Relaxed point defects in PbRb8Br7 (P-43m)

Each is one defect in a periodic cell, named by the atoms that it adds and removes. Nearby atoms may have rearranged, and its site needn't be the most stable one. Unless it was free, the lattice is the bulk crystal's, which may come from another functional.

One Pb vacancy (Br28Pb3Rb32, charge +2), relaxed in r2SCAN+rVV10:
63
Lattice="13.7565 0 0 0 13.7565 0 0 0 13.7565" pbc="T T T"
Pb 12.501 12.506 0.826
Rb 12.136 8.642 1.634
Rb 8.636 12.14 1.636
Br 5.139 5.144 1.733
Br 12.113 5.297 1.712
Br 8.72 8.724 1.723
Br 5.289 12.119 1.71
Rb 5.274 1.763 1.759
Br 8.535 1.823 1.822
Rb 1.757 5.279 1.762
Rb 8.598 5.29 1.761
Br 1.819 8.539 1.821
Rb 5.286 8.604 1.758
Rb 11.736 2.114 2.11
Rb 2.105 11.74 2.108
Rb 12.038 12.039 4.926
Br 12.094 8.631 5.045
Br 8.629 12.095 5.047
Br 5.144 1.734 5.141
Br 1.732 5.144 5.143
Rb 5.197 5.198 5.198
Br 8.639 5.183 5.184
Rb 12.055 5.211 5.21
Br 5.183 8.64 5.18
Rb 8.639 8.639 5.187
Rb 5.209 12.056 5.207
Br 12.118 1.713 5.29
Rb 1.762 1.762 5.271
Rb 8.603 1.761 5.288
Rb 1.76 8.603 5.287
Br 1.711 12.119 5.29
Br 11.992 11.993 8.216
Br 1.824 1.822 8.531
Rb 12.087 8.462 8.459
Rb 8.46 12.089 8.461
Rb 12.142 1.636 8.635
Rb 5.29 1.76 8.6
Br 12.094 5.048 8.63
Br 5.181 5.182 8.641
Rb 8.638 5.189 8.64
Rb 1.758 5.29 8.602
Rb 5.187 8.639 8.637
Rb 1.635 12.141 8.635
Br 5.046 12.094 8.627
Br 8.725 1.724 8.723
Br 1.723 8.724 8.722
Br 8.686 8.689 8.686
Rb 11.223 11.227 11.223
Rb 2.114 2.12 11.731
Rb 12.036 4.932 12.037
Br 11.992 8.221 11.991
Rb 4.928 12.04 12.035
Br 8.217 11.997 11.994
Rb 8.641 1.64 12.139
Br 5.297 1.714 12.115
Br 8.628 5.052 12.096
Rb 5.208 5.214 12.056
Br 1.709 5.301 12.117
Rb 8.46 8.466 12.087
Rb 1.634 8.644 12.139
Br 5.046 8.634 12.092
Pb 12.511 0.842 12.498
Pb 0.833 12.515 12.499

One Pb vacancy (Br28Pb3Rb32, charge -2), loosely relaxed in r2SCAN+rVV10:
63
Lattice="13.7565 0 0 0 13.7565 0 0 0 13.7565" pbc="T T T"
Pb 12.345 12.256 0.802
Rb 12.127 8.69 1.495
Rb 8.797 12.13 1.483
Rb 5.254 1.746 1.742
Rb 8.698 5.199 1.718
Br 8.642 8.61 1.724
Br 8.662 1.829 1.825
Rb 1.793 5.228 1.774
Br 5.262 5.236 1.754
Br 12.112 5.309 1.766
Rb 5.234 8.661 1.753
Br 5.42 12.05 1.806
Rb 12.208 1.922 1.925
Br 1.845 8.606 1.907
Rb 2.049 12.072 2.134
Rb 12.132 12.091 4.728
Br 12.057 8.593 5.016
Br 8.637 12.055 5.03
Rb 8.639 8.645 5.13
Rb 8.702 1.724 5.196
Rb 1.796 1.776 5.225
Br 5.266 1.761 5.233
Rb 5.194 5.189 5.182
Br 8.641 5.195 5.189
Rb 12.084 5.176 5.172
Br 5.182 8.641 5.224
Rb 5.214 12.092 5.223
Br 12.115 1.771 5.31
Br 1.758 5.263 5.261
Rb 1.718 8.698 5.294
Br 1.796 12.098 5.504
Br 11.885 11.831 8.044
Rb 12.028 8.451 8.45
Rb 8.474 12.075 8.475
Br 8.646 1.724 8.608
Br 1.847 1.911 8.605
Br 12.056 5.017 8.59
Rb 8.639 5.131 8.639
Br 5.181 5.23 8.634
Br 8.576 8.604 8.604
Rb 12.13 1.494 8.689
Rb 5.236 1.758 8.658
Rb 1.718 5.297 8.694
Br 1.673 8.73 8.726
Rb 5.102 8.684 8.677
Br 5.004 12.094 8.653
Rb 1.473 12.232 8.872
Rb 11.26 11.299 11.293
Br 11.885 8.049 11.832
Br 8.011 11.864 11.856
Br 5.423 1.814 12.046
Br 8.636 5.036 12.049
Rb 8.801 1.491 12.127
Rb 2.055 2.14 12.069
Rb 12.13 4.732 12.087
Rb 5.212 5.23 12.086
Br 1.792 5.505 12.095
Rb 8.474 8.483 12.074
Br 5.004 8.66 12.089
Rb 1.473 8.875 12.229
Rb 4.712 12.163 12.155
Pb 12.344 0.81 12.258
Pb 0.841 12.569 12.572

One Pb vacancy (Br28Pb3Rb32, charge +1, atomic moments summing to 0.4 μB), loosely relaxed in r2SCAN+rVV10:
63
Lattice="13.7565 0 0 0 13.7565 0 0 0 13.7565" pbc="T T T"
Pb 12.621 12.624 0.891
Rb 12.151 8.749 1.578
Rb 8.746 12.155 1.578
Rb 5.244 1.735 1.736
Br 5.132 5.136 1.742
Rb 1.731 5.248 1.737
Br 8.712 8.715 1.716
Br 8.511 1.837 1.823
Rb 8.599 5.288 1.757
Br 12.087 5.386 1.753
Br 1.834 8.515 1.822
Rb 5.284 8.603 1.756
Br 5.383 12.091 1.75
Rb 11.747 2.153 2.098
Rb 2.149 11.752 2.097
Rb 12.07 12.073 4.848
Br 12.098 8.642 5.029
Br 8.639 12.1 5.029
Br 5.135 1.745 5.136
Br 1.742 5.137 5.137
Rb 5.201 5.203 5.2
Br 8.642 5.197 5.19
Rb 12.062 5.225 5.226
Br 5.195 8.644 5.189
Rb 8.655 8.657 5.172
Rb 5.222 12.065 5.224
Rb 1.738 1.74 5.3
Br 12.097 1.748 5.327
Rb 8.604 1.762 5.271
Rb 1.76 8.607 5.269
Br 1.744 12.099 5.325
Br 11.934 11.935 8.144
Rb 12.07 8.47 8.466
Rb 8.467 12.073 8.465
Br 1.831 1.832 8.577
Rb 5.262 1.766 8.613
Br 12.097 5.038 8.639
Br 5.2 5.202 8.634
Rb 1.763 5.263 8.615
Br 8.649 8.652 8.643
Br 5.037 12.099 8.637
Rb 12.13 1.58 8.698
Br 8.686 1.726 8.686
Rb 8.654 5.178 8.653
Br 1.724 8.687 8.686
Rb 5.175 8.656 8.651
Rb 1.579 12.131 8.696
Rb 11.329 11.331 11.282
Rb 2.034 2.038 11.855
Br 11.927 8.195 11.942
Br 8.192 11.93 11.942
Rb 8.658 1.589 12.121
Br 5.291 1.746 12.094
Rb 12.059 4.88 12.071
Br 8.627 5.036 12.098
Rb 5.207 5.212 12.056
Br 1.742 5.294 12.095
Rb 8.463 8.467 12.062
Br 5.032 8.632 12.096
Rb 1.585 8.661 12.12
Rb 4.877 12.063 12.068
Pb 12.413 0.884 12.476
Pb 0.877 12.417 12.475

One Pb vacancy (Br28Pb3Rb32, charge -1, atomic moments summing to 1.1 μB), relaxed in r2SCAN+rVV10:
63
Lattice="13.7565 0 0 0 13.7565 0 0 0 13.7565" pbc="T T T"
Pb 12.401 12.379 0.778
Rb 12.144 8.724 1.505
Rb 8.745 12.132 1.502
Rb 8.689 5.223 1.735
Br 12.104 5.362 1.747
Br 8.662 8.647 1.707
Rb 5.241 1.78 1.776
Br 8.658 1.829 1.827
Rb 1.798 5.232 1.797
Br 5.267 5.248 1.765
Rb 5.237 8.669 1.768
Br 5.38 12.085 1.785
Br 1.84 8.643 1.882
Rb 12.143 2.027 2.028
Rb 2.039 12.116 2.07
Rb 12.111 12.09 4.738
Br 12.073 8.613 5.005
Br 8.63 12.071 5.004
Rb 8.648 8.647 5.134
Rb 8.691 1.74 5.221
Rb 1.801 1.801 5.229
Br 5.27 1.77 5.245
Rb 5.206 5.207 5.202
Br 8.654 5.197 5.193
Rb 12.097 5.184 5.18
Br 5.199 8.656 5.227
Rb 5.2 12.098 5.217
Br 1.769 5.27 5.266
Rb 1.742 8.691 5.278
Br 12.106 1.751 5.363
Br 1.767 12.107 5.404
Br 11.863 11.866 8.047
Rb 12.041 8.445 8.444
Rb 8.443 12.061 8.446
Br 8.665 1.709 8.644
Br 1.842 1.885 8.64
Br 12.071 5.006 8.609
Rb 8.646 5.137 8.643
Br 8.592 8.612 8.609
Br 5.003 12.106 8.645
Rb 12.145 1.506 8.724
Rb 5.24 1.772 8.666
Br 5.197 5.231 8.651
Rb 1.74 5.28 8.687
Br 1.686 8.7 8.697
Rb 5.114 8.682 8.677
Rb 1.498 12.183 8.764
Rb 11.279 11.253 11.247
Br 11.865 8.053 11.865
Br 8.069 11.87 11.864
Rb 8.748 1.506 12.129
Br 5.383 1.79 12.08
Rb 2.041 2.073 12.112
Rb 12.109 4.743 12.086
Br 8.629 5.01 12.066
Rb 5.198 5.222 12.093
Br 1.765 5.407 12.103
Rb 8.445 8.451 12.058
Br 5.004 8.651 12.101
Rb 4.755 12.128 12.123
Rb 1.5 8.767 12.18
Pb 12.404 0.784 12.379
Pb 0.81 12.415 12.41

One Br vacancy (Br27Pb4Rb32, charge +1), relaxed in r2SCAN+rVV10:
63
Lattice="13.7565 0 0 0 13.7565 0 0 0 13.7565" pbc="T T T"
Pb 1.065 1.066 1.022
Pb 12.628 12.627 1.002
Rb 4.97 1.618 1.599
Rb 1.617 4.97 1.6
Rb 12.148 8.773 1.613
Rb 8.775 12.148 1.614
Br 5.071 5.071 1.689
Rb 8.506 5.245 1.729
Rb 5.245 8.506 1.729
Br 8.692 8.693 1.698
Br 8.31 1.799 1.817
Br 11.955 5.444 1.82
Br 1.798 8.311 1.816
Br 5.447 11.956 1.818
Rb 11.551 2.203 2.237
Rb 2.206 11.551 2.232
Rb 12.169 12.159 4.722
Rb 1.623 1.62 4.933
Br 5.071 1.673 5.075
Br 1.676 5.069 5.075
Rb 5.127 5.124 5.116
Rb 8.622 8.618 5.118
Rb 8.502 1.739 5.242
Br 8.599 5.168 5.182
Rb 12.026 5.24 5.232
Rb 1.743 8.5 5.241
Br 5.172 8.595 5.183
Br 12.07 8.752 5.154
Rb 5.247 12.022 5.231
Br 8.762 12.066 5.156
Br 11.96 1.714 5.509
Br 1.724 11.958 5.505
Br 1.801 1.803 8.277
Rb 5.266 1.76 8.506
Rb 1.759 5.269 8.506
Rb 12.042 8.356 8.543
Rb 8.355 12.047 8.545
Rb 8.616 5.134 8.632
Br 5.179 5.181 8.584
Rb 5.13 8.619 8.633
Br 8.662 8.665 8.598
Br 8.755 1.646 8.687
Br 12.073 5.063 8.684
Br 1.642 8.757 8.686
Br 5.063 12.075 8.682
Rb 12.187 1.752 8.839
Rb 1.752 12.188 8.835
Rb 2.227 2.228 11.517
Rb 11.5 11.503 11.474
Br 5.453 1.794 11.937
Br 1.793 5.455 11.938
Br 11.95 8.301 11.936
Br 8.3 11.953 11.936
Rb 5.242 5.244 12.034
Br 8.689 5.075 12.056
Rb 8.495 8.5 12.05
Br 5.071 8.691 12.056
Rb 8.78 1.621 12.169
Rb 12.147 4.961 12.184
Rb 1.618 8.782 12.167
Rb 4.961 12.148 12.182
Pb 12.619 1.073 12.614
Pb 1.071 12.623 12.611

One interstitial Rb atom (Br28Pb4Rb33, charge +1), relaxed in r2SCAN+rVV10:
65
Lattice="13.7565 0 0 0 13.7565 0 0 0 13.7565" pbc="T T T"
Pb 1.128 1.123 1.126
Pb 12.701 12.705 1.13
Rb 5.268 1.289 1.288
Rb 1.298 5.267 1.295
Br 5.089 5.083 1.612
Rb 12.127 8.869 1.623
Rb 8.87 12.125 1.623
Rb 8.486 5.257 1.716
Rb 5.259 8.478 1.716
Br 8.682 8.679 1.696
Br 8.413 1.808 1.806
Br 11.825 5.532 1.791
Br 1.81 8.412 1.807
Br 5.532 11.816 1.789
Rb 11.6 2.28 2.282
Rb 2.28 11.601 2.28
Rb 3.126 3.119 3.122
Rb 12.089 12.086 4.996
Br 5.088 1.607 5.083
Br 1.617 5.083 5.084
Rb 8.642 8.636 5.13
Br 12.072 8.656 5.078
Br 8.66 12.066 5.078
Rb 5.248 5.238 5.243
Br 8.596 5.16 5.161
Rb 11.977 5.245 5.247
Br 5.164 8.587 5.161
Rb 5.249 11.968 5.246
Rb 1.292 1.288 5.266
Rb 8.483 1.714 5.256
Rb 1.72 8.477 5.257
Br 11.821 1.79 5.532
Br 1.793 11.816 5.533
Br 11.983 11.981 8.328
Br 1.811 1.809 8.408
Rb 5.259 1.714 8.477
Rb 1.721 5.257 8.48
Rb 12.03 8.526 8.526
Rb 8.527 12.028 8.526
Rb 8.642 5.131 8.638
Br 5.165 5.159 8.592
Rb 5.132 8.635 8.638
Br 8.587 8.586 8.585
Br 8.683 1.696 8.679
Br 12.073 5.078 8.658
Br 1.697 8.68 8.68
Br 5.079 12.066 8.657
Rb 12.128 1.623 8.869
Rb 1.624 12.126 8.869
Rb 2.278 2.275 11.596
Rb 11.564 11.566 11.564
Br 5.531 1.785 11.815
Br 1.792 5.53 11.82
Rb 5.248 5.242 11.973
Br 11.983 8.328 11.982
Rb 8.527 8.526 12.028
Br 8.328 11.982 11.982
Rb 8.869 1.623 12.123
Rb 12.089 4.996 12.088
Br 8.66 5.078 12.069
Br 5.079 8.653 12.069
Rb 1.624 8.867 12.124
Rb 4.996 12.081 12.085
Pb 12.701 1.124 12.702
Pb 1.129 12.705 12.703

One interstitial Pb atom (Br28Pb5Rb32, charge +2), loosely relaxed in r2SCAN+rVV10:
65
Lattice="13.7565 0 0 0 13.7565 0 0 0 13.7565" pbc="T T T"
Pb 1.88 1.888 0.016
Pb 12.378 12.39 0.768
Br 8.641 8.639 1.64
Rb 12.056 8.742 1.612
Rb 8.736 12.054 1.61
Rb 5.14 1.641 1.716
Br 8.359 1.702 1.729
Rb 1.645 5.14 1.72
Rb 8.498 5.238 1.73
Br 12.003 5.523 1.748
Br 1.705 8.357 1.729
Rb 5.239 8.494 1.729
Br 5.513 11.997 1.744
Br 5.076 5.072 1.823
Pb 0.441 0.448 2.092
Rb 11.337 2.496 2.342
Rb 2.482 11.342 2.335
Rb 12.17 12.172 4.886
Br 12.061 8.746 5.028
Br 8.745 12.055 5.026
Br 5.208 1.715 5.119
Rb 1.829 1.824 5.1
Br 8.634 5.119 5.15
Br 1.721 5.203 5.121
Rb 8.61 8.605 5.084
Rb 8.617 1.697 5.233
Rb 5.174 5.168 5.245
Rb 12.047 5.326 5.242
Rb 1.703 8.613 5.232
Br 5.127 8.627 5.151
Rb 5.326 12.041 5.238
Br 12.12 1.835 5.38
Br 1.834 12.116 5.377
Br 12.043 12.041 8.142
Br 1.651 1.647 8.275
Rb 11.972 8.547 8.444
Rb 8.55 11.966 8.442
Rb 5.374 1.564 8.479
Rb 1.567 5.37 8.481
Br 8.551 8.545 8.542
Rb 8.541 5.098 8.625
Rb 5.104 8.536 8.625
Br 8.731 1.64 8.672
Rb 12.097 1.689 8.676
Br 11.977 5.108 8.681
Br 1.646 8.727 8.672
Br 5.11 11.973 8.676
Rb 1.692 12.093 8.672
Br 4.993 4.988 8.77
Rb 2.953 2.944 10.752
Rb 11.637 11.631 11.245
Br 12.019 8.493 11.929
Br 8.5 12.011 11.927
Br 5.584 1.729 12.047
Br 1.735 5.578 12.047
Rb 8.551 8.544 11.979
Rb 8.854 1.663 12.105
Br 8.717 5.093 12.071
Rb 12.13 5.168 12.106
Br 5.1 8.712 12.07
Rb 1.671 8.849 12.105
Rb 5.174 12.124 12.101
Rb 5.32 5.315 12.215
Pb 12.774 1.261 12.973
Pb 1.256 12.781 12.967

One interstitial Pb atom (Br28Pb5Rb32, charge +4), relaxed in r2SCAN+rVV10:
65
Lattice="13.7565 0 0 0 13.7565 0 0 0 13.7565" pbc="T T T"
Pb 12.823 13.341 0.713
Pb 1.17 1.328 1.586
Br 8.486 1.595 1.683
Br 11.738 5.631 1.718
Br 8.522 8.547 1.691
Br 1.594 8.578 1.682
Rb 11.905 8.875 1.701
Br 5.467 11.717 1.736
Rb 8.754 11.925 1.726
Br 4.777 4.776 1.783
Rb 8.323 5.162 1.773
Rb 5.131 8.337 1.781
Rb 5.337 1.239 1.98
Rb 1.266 5.427 2.023
Rb 11.444 2.541 2.222
Rb 2.303 11.587 2.245
Br 8.484 5.025 5.149
Br 12.035 8.721 5.08
Br 8.731 11.983 5.095
Rb 12.151 12.143 5.066
Br 5.116 1.578 5.19
Rb 1.723 1.772 5.154
Br 1.608 5.168 5.228
Br 5.078 8.443 5.163
Rb 8.559 8.514 5.161
Rb 8.569 1.62 5.252
Br 12.05 1.805 5.25
Rb 5.061 5.036 5.264
Rb 11.876 5.313 5.269
Rb 1.676 8.63 5.271
Rb 5.312 11.843 5.275
Br 1.823 12.104 5.34
Br 1.351 1.475 8.29
Br 12.036 12.052 8.336
Rb 5.291 1.396 8.433
Rb 11.838 1.715 8.521
Rb 1.364 5.381 8.461
Rb 11.9 8.57 8.503
Rb 8.583 11.89 8.515
Rb 8.436 5.065 8.596
Rb 5.081 8.464 8.597
Br 8.496 8.482 8.631
Rb 1.713 11.977 8.642
Br 8.537 1.596 8.708
Br 4.936 4.976 8.695
Br 11.839 5.117 8.708
Br 1.607 8.647 8.724
Br 5.124 11.867 8.724
Rb 2.951 3.001 10.34
Rb 11.916 11.632 11.46
Rb 8.585 8.489 12.039
Br 12.073 8.496 12.045
Pb 13.546 1.391 12.147
Rb 8.706 1.619 12.069
Br 8.575 4.995 12.103
Rb 11.855 5.209 12.085
Rb 5.37 5.333 12.069
Rb 1.706 8.558 12.073
Br 5.08 8.558 12.095
Rb 5.487 11.848 12.078
Br 8.772 11.988 12.054
Br 5.293 1.588 12.163
Br 1.481 5.189 12.282
Pb 2.164 13.573 12.825
Pb 3.044 3.014 13.701

One interstitial Pb atom (Br28Pb5Rb32, charge -2), loosely relaxed in r2SCAN+rVV10:
65
Lattice="13.7565 0 0 0 13.7565 0 0 0 13.7565" pbc="T T T"
Pb 10.726 0.048 0.052
Pb 1.178 1.103 1.104
Pb 12.91 12.439 1.447
Rb 4.922 1.605 1.609
Rb 1.597 4.884 1.558
Rb 12.143 8.884 1.611
Br 5.07 5.126 1.675
Rb 8.54 5.238 1.696
Rb 5.213 8.517 1.715
Br 8.644 8.588 1.72
Br 11.967 5.579 1.819
Br 1.807 8.236 1.811
Br 5.405 11.934 1.833
Rb 8.602 11.962 1.78
Br 8.103 2.034 2.033
Rb 2.269 11.497 2.242
Rb 11.662 2.342 2.343
Rb 1.597 1.558 4.888
Rb 12.126 12.174 4.976
Br 5.071 1.676 5.128
Br 1.698 5.074 5.074
Rb 5.137 5.092 5.092
Rb 8.618 8.601 5.136
Br 12.033 8.668 5.122
Rb 8.54 1.693 5.239
Br 8.598 5.175 5.176
Rb 12.038 5.244 5.242
Rb 1.693 8.522 5.218
Br 5.155 8.571 5.174
Rb 5.209 12.032 5.242
Br 8.635 12.013 5.163
Br 1.812 11.927 5.518
Br 11.967 1.822 5.581
Br 1.809 1.813 8.238
Br 11.96 11.965 8.269
Rb 5.214 1.714 8.517
Rb 1.694 5.219 8.522
Rb 12.032 8.545 8.547
Rb 8.53 12.035 8.517
Br 8.646 1.718 8.591
Rb 8.619 5.134 8.602
Br 5.156 5.174 8.573
Br 8.59 8.562 8.566
Br 5.082 12.073 8.628
Br 12.035 5.121 8.667
Br 1.693 8.658 8.658
Rb 5.13 8.657 8.657
Rb 12.145 1.609 8.888
Rb 1.607 12.175 8.879
Rb 2.262 2.24 11.501
Rb 11.607 11.512 11.512
Br 8.115 11.743 11.749
Br 5.404 1.836 11.937
Br 1.812 5.519 11.929
Rb 8.601 1.775 11.966
Rb 5.21 5.244 12.033
Br 8.636 5.159 12.015
Br 11.961 8.268 11.968
Rb 8.53 8.512 12.037
Br 5.082 8.629 12.074
Rb 12.128 4.973 12.171
Rb 1.608 8.881 12.174
Rb 4.902 12.157 12.156
Pb 12.914 1.452 12.441
Pb 1.11 12.668 12.668

One interstitial Pb atom (Br28Pb5Rb32, charge +1, atomic moments summing to 0.4 μB), relaxed in r2SCAN+rVV10:
65
Lattice="13.7565 0 0 0 13.7565 0 0 0 13.7565" pbc="T T T"
Pb 1.894 1.914 0.088
Pb 12.298 12.313 0.83
Rb 12.073 8.754 1.602
Rb 8.747 12.071 1.603
Rb 5.101 1.639 1.684
Rb 1.641 5.106 1.691
Rb 8.508 5.237 1.74
Rb 5.24 8.505 1.74
Br 8.64 8.639 1.66
Br 8.33 1.733 1.753
Br 5.098 5.095 1.823
Br 11.982 5.519 1.776
Br 1.734 8.331 1.752
Br 5.515 11.98 1.772
Pb 0.422 0.411 2.097
Rb 11.371 2.436 2.282
Rb 2.435 11.366 2.283
Rb 12.201 12.201 4.849
Rb 1.82 1.819 5.013
Br 12.062 8.734 5.041
Br 8.734 12.058 5.04
Br 5.214 1.71 5.111
Br 1.716 5.212 5.114
Rb 8.621 8.618 5.096
Rb 8.621 1.702 5.234
Br 8.618 5.138 5.167
Rb 5.162 5.156 5.243
Rb 12.041 5.317 5.244
Rb 1.706 8.617 5.235
Br 5.142 8.613 5.167
Rb 5.319 12.037 5.242
Br 12.079 1.873 5.399
Br 1.873 12.076 5.399
Br 12.027 12.023 8.128
Br 1.7 1.694 8.19
Rb 5.371 1.579 8.481
Rb 1.585 5.367 8.483
Rb 11.977 8.552 8.454
Rb 8.555 11.972 8.453
Rb 8.547 5.092 8.643
Rb 5.097 8.541 8.642
Br 8.548 8.543 8.553
Br 8.746 1.643 8.672
Rb 12.14 1.664 8.716
Br 11.986 5.104 8.686
Br 1.648 8.742 8.673
Br 5.107 11.98 8.683
Rb 1.667 12.135 8.715
Br 5.002 4.997 8.765
Rb 2.884 2.878 10.799
Rb 11.647 11.642 11.273
Br 12.003 8.449 11.906
Br 8.452 11.997 11.905
Br 5.653 1.776 11.992
Br 1.783 5.649 11.992
Rb 8.56 8.555 11.998
Rb 8.924 1.639 12.129
Br 8.73 5.099 12.084
Rb 12.179 5.109 12.131
Br 5.105 8.724 12.084
Rb 1.646 8.921 12.128
Rb 5.113 12.174 12.127
Rb 5.311 5.304 12.207
Pb 12.795 1.182 12.866
Pb 1.183 12.797 12.876

One interstitial Pb atom (Br28Pb5Rb32, charge +3, atomic moments summing to 0.4 μB), relaxed in r2SCAN+rVV10:
65
Lattice="13.7565 0 0 0 13.7565 0 0 0 13.7565" pbc="T T T"
Pb 12.74 12.776 0.834
Br 8.478 1.643 1.709
Rb 8.407 5.197 1.743
Br 11.876 5.575 1.729
Br 1.646 8.443 1.703
Br 8.61 8.594 1.676
Rb 12.001 8.832 1.662
Rb 8.851 11.989 1.667
Br 4.938 4.909 1.785
Rb 5.215 8.382 1.756
Br 5.6 11.855 1.76
Pb 0.943 0.844 1.905
Rb 5.277 1.464 1.896
Rb 1.492 5.249 1.867
Rb 11.487 2.459 2.221
Rb 2.508 11.41 2.265
Rb 12.181 12.191 4.967
Br 8.521 5.088 5.146
Rb 8.563 8.571 5.127
Br 12.02 8.764 5.062
Br 8.755 12.029 5.068
Br 5.164 1.629 5.19
Rb 8.598 1.673 5.237
Rb 1.779 1.802 5.222
Rb 5.085 5.094 5.204
Br 1.619 5.181 5.172
Rb 11.92 5.341 5.229
Br 5.076 8.534 5.156
Rb 1.662 8.61 5.238
Br 12.073 1.848 5.312
Rb 5.333 11.932 5.26
Br 1.837 12.097 5.322
Br 12.044 12.051 8.227
Br 1.459 1.472 8.348
Rb 5.344 1.43 8.475
Rb 1.428 5.37 8.46
Rb 11.926 8.593 8.479
Rb 8.585 11.927 8.483
Rb 11.959 1.727 8.609
Rb 8.466 5.096 8.597
Rb 5.093 8.469 8.611
Br 8.517 8.52 8.59
Rb 1.72 11.975 8.628
Br 8.633 1.626 8.693
Br 4.986 4.987 8.674
Br 11.873 5.147 8.674
Br 1.625 8.653 8.688
Br 5.141 11.875 8.705
Rb 3.013 3.047 10.424
Rb 11.792 11.8 11.371
Rb 8.555 8.555 12.015
Br 12.035 8.632 11.989
Br 8.624 12.041 11.991
Rb 8.615 1.689 12.085
Br 8.58 5.085 12.064
Br 1.552 5.335 12.126
Rb 11.93 5.309 12.079
Br 5.087 8.576 12.083
Rb 1.686 8.663 12.081
Rb 5.311 11.916 12.111
Br 5.268 1.55 12.155
Rb 5.237 5.242 12.199
Pb 13.228 1.534 12.719
Pb 1.633 13.163 12.787
Pb 2.434 2.39 13.654

One interstitial Pb atom (Br28Pb5Rb32, charge -1, atomic moments summing to 0.5 μB), loosely relaxed in r2SCAN+rVV10:
65
Lattice="13.7565 0 0 0 13.7565 0 0 0 13.7565" pbc="T T T"
Pb 10.764 0.035 0.038
Pb 1.175 1.093 1.095
Pb 12.943 12.391 1.468
Rb 4.943 1.61 1.611
Rb 1.6 4.906 1.563
Rb 12.139 8.836 1.628
Br 5.065 5.1 1.671
Rb 8.526 5.25 1.707
Rb 5.22 8.5 1.722
Br 8.65 8.598 1.713
Br 11.965 5.544 1.81
Br 1.809 8.248 1.805
Br 5.387 11.94 1.82
Rb 8.576 11.957 1.798
Br 8.177 1.991 1.993
Rb 11.63 2.345 2.347
Rb 2.274 11.485 2.273
Rb 1.599 1.562 4.907
Rb 12.13 12.151 4.997
Br 5.065 1.671 5.101
Br 1.687 5.061 5.062
Rb 5.131 5.099 5.1
Rb 8.616 8.601 5.141
Br 12.039 8.662 5.122
Br 8.592 5.169 5.17
Rb 12.027 5.246 5.245
Rb 1.695 8.512 5.231
Br 5.15 8.576 5.17
Br 8.643 12.028 5.163
Rb 8.526 1.706 5.252
Rb 5.216 12.025 5.26
Br 11.965 1.811 5.547
Br 1.811 11.934 5.522
Br 1.811 1.805 8.249
Br 11.964 11.968 8.282
Rb 5.221 1.722 8.502
Rb 1.696 5.231 8.512
Rb 12.024 8.536 8.538
Rb 8.517 12.033 8.516
Br 8.651 1.711 8.601
Rb 8.617 5.14 8.602
Br 5.151 5.17 8.577
Rb 5.128 8.646 8.646
Br 8.586 8.574 8.576
Br 12.04 5.12 8.661
Br 1.687 8.683 8.683
Br 5.06 12.074 8.664
Rb 12.142 1.627 8.84
Rb 1.601 12.178 8.863
Rb 2.273 2.273 11.488
Rb 11.585 11.48 11.48
Br 8.156 11.784 11.786
Br 5.387 1.82 11.941
Br 1.81 5.521 11.934
Rb 8.576 1.796 11.961
Br 8.643 5.161 12.028
Rb 5.216 5.26 12.025
Br 11.965 8.282 11.969
Rb 8.517 8.514 12.035
Br 5.061 8.664 12.074
Rb 12.129 5 12.15
Rb 1.602 8.862 12.178
Rb 4.915 12.157 12.158
Pb 12.942 1.469 12.398
Pb 1.108 12.697 12.697

One interstitial Br atom (Br29Pb4Rb32, charge +1), relaxed in r2SCAN+rVV10:
65
Lattice="13.7565 0 0 0 13.7565 0 0 0 13.7565" pbc="T T T"
Pb 1.097 1.105 1.211
Pb 12.627 12.624 1.23
Rb 4.969 1.618 1.582
Rb 1.62 4.977 1.589
Br 5.063 5.061 1.633
Rb 8.485 5.24 1.642
Rb 5.247 8.485 1.636
Br 8.673 8.664 1.608
Rb 12.115 8.744 1.575
Rb 8.743 12.105 1.581
Br 8.274 1.758 1.689
Br 11.966 5.438 1.701
Br 1.769 8.291 1.694
Br 5.43 11.962 1.7
Rb 11.363 2.352 2.367
Rb 2.335 11.385 2.38
Rb 1.625 1.612 4.956
Br 5.062 1.66 5.01
Br 1.676 5.053 5.017
Br 12.044 8.621 5.002
Br 8.639 12.023 5.008
Rb 12.076 12.055 4.968
Rb 5.123 5.109 5.084
Br 8.608 5.09 5.066
Br 5.115 8.591 5.061
Rb 8.596 8.575 5.059
Rb 8.465 1.667 5.185
Rb 12.032 5.218 5.198
Rb 1.689 8.459 5.194
Rb 5.234 12.014 5.201
Br 11.967 1.712 5.366
Br 1.734 11.952 5.41
Br 1.85 1.859 8.202
Br 11.82 11.813 8.22
Rb 11.972 8.449 8.444
Rb 8.452 11.962 8.447
Rb 5.208 1.71 8.452
Rb 11.974 1.669 8.547
Br 5.143 5.145 8.542
Rb 8.583 5.091 8.543
Rb 1.709 5.22 8.459
Br 8.535 8.528 8.514
Rb 5.096 8.586 8.536
Br 8.597 1.641 8.614
Br 12.032 5.048 8.626
Br 1.648 8.623 8.622
Rb 1.657 12.016 8.605
Br 5.05 12.033 8.628
Br 13.693 0.01 10.714
Rb 2.203 2.211 11.494
Rb 11.512 11.505 11.519
Br 5.38 1.759 11.927
Br 1.765 5.388 11.934
Br 11.965 8.323 11.917
Rb 8.496 8.485 11.942
Br 8.327 11.953 11.922
Rb 8.675 1.613 12.042
Br 8.671 5.047 11.991
Rb 5.229 5.225 11.969
Rb 1.623 8.684 12.047
Br 5.058 8.667 11.983
Rb 12.108 5.027 12.052
Rb 5.029 12.102 12.053
Pb 12.464 1.255 13.147
Pb 1.239 12.476 13.124
